Relaxed surfaces of Mn4GeGa3 (P4/mmm)

Miller indices refer to the conventional cell with roughly a = 5.5 Å, c = 3.6 Å. A slab's termination, or an adsorbate's site, needn't be the most stable one. Unless it was free, the lattice is the bulk crystal's, which may come from another functional.

A (201) slab (18 Ga, 6 Ge and 24 Mn atoms, net moment 0.2 μB), relaxed in r2SCAN:
48
Lattice="5.5801 0 0 0 9.1799 0 0 0 25.3574" pbc="T T F"
Ga 0 7.459 6.92
Ge 0 2.882 6.998
Ga 2.79 2.867 6.996
Ga 2.79 7.458 6.997
Mn 1.394 0.561 7.146
Mn 4.186 0.561 7.146
Mn 1.399 5.135 7.108
Mn 4.181 5.135 7.108
Ga 0 1.226 9.345
Ge 0 5.806 9.329
Ga 2.79 5.794 9.334
Ga 2.79 1.214 9.357
Mn 1.391 3.491 9.382
Mn 4.19 3.491 9.382
Mn 1.39 8.073 9.401
Mn 4.19 8.073 9.401
Mn 1.392 1.784 11.583
Mn 4.188 1.784 11.583
Ga 0 4.092 11.565
Ga 2.79 4.085 11.569
Mn 1.392 6.376 11.58
Mn 4.188 6.376 11.58
Ge 0 8.679 11.577
Ga 2.79 8.677 11.577
Mn 1.392 0.114 13.775
Mn 4.188 0.114 13.775
Ge 0 2.399 13.781
Ga 2.79 2.401 13.78
Mn 1.392 4.702 13.777
Mn 4.188 4.702 13.777
Ga 0 6.986 13.792
Ga 2.79 6.993 13.788
Ga 0 0.672 16.012
Ga 2.79 0.685 16.001
Mn 1.39 3.005 15.956
Mn 4.19 3.005 15.956
Ge 0 5.272 16.028
Ga 2.79 5.284 16.023
Mn 1.391 7.587 15.976
Mn 4.19 7.587 15.976
Mn 1.394 1.337 18.212
Mn 4.186 1.337 18.212
Mn 1.399 5.943 18.25
Mn 4.181 5.943 18.25
Ga 0 3.619 18.437
Ga 2.79 3.62 18.36
Ge 0 8.196 18.36
Ga 2.79 8.211 18.361

A (110) slab (18 Ga, 6 Ge and 24 Mn atoms), relaxed in r2SCAN with the first 16 atoms held:
48
Lattice="7.2892 0 0 0 7.8914 0 0 0 24.1446" pbc="T T F"
Mn 1.822 0 11.086
Mn 5.467 0 11.086
Ga 0 1.973 11.086
Ga 3.645 1.973 11.086
Mn 1.822 3.946 11.086
Mn 5.467 3.946 11.086
Ga 0 5.919 11.086
Ga 3.645 5.919 11.086
Ge 0 0 13.059
Ge 3.645 0 13.059
Mn 1.822 1.973 13.059
Mn 5.467 1.973 13.059
Ga 0 3.946 13.059
Ga 3.645 3.946 13.059
Mn 1.822 5.919 13.059
Mn 5.467 5.919 13.059
Mn 1.822 3.946 6.949
Mn 5.467 3.946 6.949
Ga 0 1.968 7.002
Ga 3.645 1.968 7.002
Ga 0 5.924 7.002
Ga 3.645 5.924 7.002
Mn 1.822 0 7.084
Mn 5.467 0 7.084
Ge 0 3.946 9.044
Ge 3.645 3.946 9.044
Ga 0 0 9.065
Ga 3.645 0 9.065
Mn 1.822 2.01 9.108
Mn 5.467 2.01 9.108
Mn 1.822 5.882 9.108
Mn 5.467 5.882 9.108
Mn 1.822 0 15.032
Mn 5.467 0 15.032
Mn 1.822 3.946 15.029
Mn 5.467 3.946 15.029
Ga 0 1.985 15.091
Ga 3.645 1.985 15.091
Ga 0 5.906 15.091
Ga 3.645 5.906 15.091
Ga 0 0 17.078
Ga 3.645 0 17.078
Mn 1.822 1.989 17.117
Mn 5.467 1.989 17.117
Ge 0 3.946 17.097
Ge 3.645 3.946 17.097
Mn 1.822 5.903 17.117
Mn 5.467 5.903 17.117

A (111) slab (24 Ga, 8 Ge and 32 Mn atoms), relaxed in r2SCAN:
64
Lattice="7.8914 0 0 0 10.7428 0 0 0 24.9891" pbc="T T F"
Mn 1.974 1.364 7.145
Ga 2.007 3.999 7.114
Mn 1.972 6.735 7.145
Ga 1.939 9.37 7.114
Ge -0.001 2.609 8.356
Ga 3.966 2.593 8.378
Ge 3.946 7.98 8.356
Ga 7.871 7.964 8.378
Mn 0.03 5.24 8.497
Mn 3.916 5.23 8.523
Mn 0.029 10.601 8.523
Mn 3.916 10.612 8.497
Ga 5.92 1.075 9.669
Ga 5.917 6.446 9.669
Ga 1.961 1.112 9.835
Mn 5.933 3.747 9.766
Ga 1.984 6.484 9.835
Mn 5.905 9.118 9.766
Mn 1.951 3.754 9.911
Mn 1.995 9.125 9.911
Mn 3.976 2.245 11.116
Mn 7.852 2.249 11.123
Mn 3.985 7.621 11.123
Mn 7.861 7.616 11.116
Ga 3.957 4.951 11.173
Ge 7.876 4.959 11.17
Ge 3.961 10.331 11.17
Ga 7.88 10.322 11.173
Mn 1.985 0.811 12.501
Mn 5.906 0.811 12.488
Ga 1.969 3.483 12.513
Ga 5.915 3.51 12.476
Mn 1.961 6.182 12.501
Mn 5.931 6.183 12.488
Ga 1.977 8.855 12.513
Ga 5.923 8.882 12.476
Ga 0.011 2.042 13.816
Ge 3.93 2.034 13.819
Ge 0.015 7.406 13.819
Ga 3.934 7.414 13.816
Mn 0.03 4.748 13.873
Mn 3.907 4.744 13.866
Mn 0.039 10.116 13.866
Mn 3.915 10.12 13.873
Mn 5.896 3.24 15.078
Mn 5.941 8.611 15.078
Ga 5.93 0.51 15.154
Mn 1.987 3.247 15.223
Ga 5.907 5.881 15.154
Mn 1.959 8.618 15.223
Ga 1.971 0.547 15.32
Ga 1.975 5.919 15.32
Mn 3.976 1.753 16.492
Mn 7.862 1.764 16.466
Mn 3.975 7.135 16.466
Mn 7.861 7.124 16.492
Ga 0.021 4.401 16.611
Ge 3.945 4.385 16.633
Ge 0.001 9.756 16.633
Ga 3.925 9.772 16.611
Mn 5.918 0.258 17.844
Mn 5.919 5.63 17.844
Ga 5.953 2.994 17.875
Ga 5.884 8.366 17.875

A (421) slab (30 Ga, 10 Ge and 40 Mn atoms, net moment 0.7 μB), relaxed in r2SCAN:
80
Lattice="9.1799 0 0 -2.3961 10.4722 0 0 0 24.9049" pbc="T T F"
Ga 1.646 3.415 7.091
Ga 6.213 3.417 7.071
Ge 0.414 8.65 7.084
Ga 5.053 8.65 7.09
Mn 2.377 0.771 7.176
Mn 6.937 0.777 7.198
Mn 5.791 6.026 7.179
Mn 1.214 6.075 7.178
Mn -0.682 4.207 8.15
Ga 0.049 1.53 8.158
Ga 4.632 1.544 8.235
Mn 3.9 4.187 8.198
Ga -1.128 6.822 8.173
Ge 3.478 6.774 8.221
Mn -1.866 9.394 8.246
Mn 2.691 9.373 8.175
Mn 2.326 2.251 9.512
Mn 6.949 2.264 9.521
Ga 1.675 4.843 9.509
Ge 6.285 4.821 9.508
Mn 1.122 7.49 9.542
Mn 5.736 7.462 9.526
Ga 0.481 10.057 9.492
Ga 5.081 10.062 9.506
Ge 0.021 2.98 10.649
Ga 4.605 2.99 10.636
Ga 3.408 8.214 10.643
Mn 0.599 0.386 10.685
Mn 5.182 0.366 10.679
Mn -0.622 5.602 10.665
Mn 3.991 5.607 10.668
Ga -1.196 8.219 10.666
Ge 2.899 1.106 11.861
Ga 7.487 1.102 11.865
Mn 2.298 3.713 11.874
Mn 6.879 3.722 11.87
Ga 1.7 6.333 11.863
Ga 6.288 6.345 11.874
Mn 1.102 8.963 11.876
Mn 5.679 8.959 11.872
Mn 0.607 1.836 13.033
Mn 5.184 1.832 13.028
Ga -0.002 4.45 13.031
Ga 4.586 4.461 13.042
Mn -0.593 7.073 13.035
Mn 3.988 7.082 13.031
Ga -1.201 9.692 13.039
Ge 3.387 9.689 13.044
Ga 7.482 2.576 14.239
Mn 2.295 5.188 14.236
Mn 6.908 5.193 14.24
Mn 1.104 10.429 14.226
Mn 5.687 10.409 14.22
Ga 2.877 2.581 14.262
Ga 1.68 7.805 14.269
Ge 6.265 7.815 14.256
Ga 1.205 0.732 15.399
Ga 5.805 0.737 15.413
Mn 0.55 3.333 15.378
Mn 5.164 3.304 15.363
Ge 0.001 5.974 15.397
Ga 4.611 5.952 15.395
Mn -0.663 8.53 15.384
Mn 3.96 8.543 15.393
Mn 3.595 1.422 16.729
Mn 8.152 1.401 16.659
Ge 2.808 4.021 16.684
Ga 7.413 3.973 16.732
Mn 2.386 6.607 16.707
Ga 1.654 9.251 16.67
Ga 6.237 9.265 16.747
Mn 6.968 6.588 16.755
Mn 5.072 4.719 17.727
Mn 0.495 4.769 17.726
Mn -0.651 10.017 17.707
Mn 3.908 10.023 17.729
Ga 1.233 2.145 17.815
Ge 5.872 2.144 17.821
Ga 0.072 7.377 17.834
Ga 4.64 7.38 17.814
